Crystal record: Mg5CdHfO8 (Immm)

This crystal was derived from Mg6SnO8 (Fm-3m; itself a constructed crystal) by replacing Sn by Hf, then replacing 16.7% of the Mg by Cd in an ordered pattern.

Our DFT code relaxed the cell in r2SCAN, with our DFT code's soft PAW datasets, plane waves to 500 eV, Gaussian smearing of 0.02 eV. That geometry also served for the hybrid HSE06 (our DFT code). A copy was also relaxed with PBEsol (our DFT code) and the machine-learned potential MACE-MPA-0.

Computing times, on virtual CPUs of a shared AMD EPYC server
Method | k-points | One run
r2SCAN (our DFT code) | 5×5×5 | 59 s on 1 CPU
PBEsol (our DFT code) | 5×5×5 | 34 s on 1 CPU
r2SCAN+D3(BJ) (our DFT code) | 5×5×5 | 37 s on 1 CPU
HSE06 (our DFT code) | 3×3×3 | 51 s on 1 CPU
HSE06+BSE (VASP) | 5×5×5 | not given
MACE-MPA-0 | n/a | under 1 s on 1 CPU
One run is the wall time to compute the 15-atom cell from scratch, at fixed geometry with those k-points, plus any analysis of its bands, orbitals and charges, which differs between methods. The time of a method with +BSE in its name includes its semilocal bands and screening, but not the run whose gap it borrows.

data_Mg5CdHfO8
_symmetry_space_group_name_H-M 'Immm'
_symmetry_Int_Tables_number 71
_cell_length_a 6.122
_cell_length_b 6.224
_cell_length_c 8.721
_cell_angle_alpha 90
_cell_angle_beta 90
_cell_angle_gamma 90
loop_
_atom_site_label
_atom_site_fract_x
_atom_site_fract_y
_atom_site_fract_z
O1 0.5 0 0.2405
O2 0 0 0.2368
O3 0.2471 0.225 0
Cd1 0 0.5 0
Mg1 0.25 0.25 0.25
Mg2 0.5 0 0
Hf1 0 0 0

Hf has 6 O at 2.06 Å; Mg has 6 O at 2.09 to 2.19 Å; Cd has 6 O at 2.26 to 2.28 Å.

Property | r2SCAN | HSE06 | PBEsol | MACE-MPA-0
Band gap (eV) | 3.98 | 4.90 | 3.14 | n/a
Formation energy (eV/atom) | −2.765 | n/a | −2.571 | −2.652
Volume per atom (Å³) | 11.08 | n/a | 11.08 | 11.45
Mean static permittivity | 13.5 | n/a | 14.4 | n/a
Bulk modulus (GPa) | n/a | n/a | 129 | 121
Harmonic-mean electron mass (m_e) | 0.354 | n/a | 0.325 | n/a

In r2SCAN the valence edge is mainly O p; the conduction edge is mainly Mg s, O s and Cd s. Excitons were added by the Bethe-Salpeter equation (HSE06+BSE, in VASP), on PBEsol bands moved rigidly to the gap of HSE06. The equation's k-mesh and limited bands can put its refractive index 5% off, or 10% near the absorption edge. HSE06's gap is often 1 to 3 eV too narrow in a wide-gap crystal, and about 1 eV in a thin film, which puts the excitons too low by as much, and an index up to 15% too high. In HSE06+BSE, the mean refractive index at 589 nm is 1.95.

At 0 K, r2SCAN finds no imaginary vibration at the zone centre. Its r2SCAN energy of mixing from Mg6HfO8 and Cd6HfO8 in the Fm-3m structure is +33 meV/atom.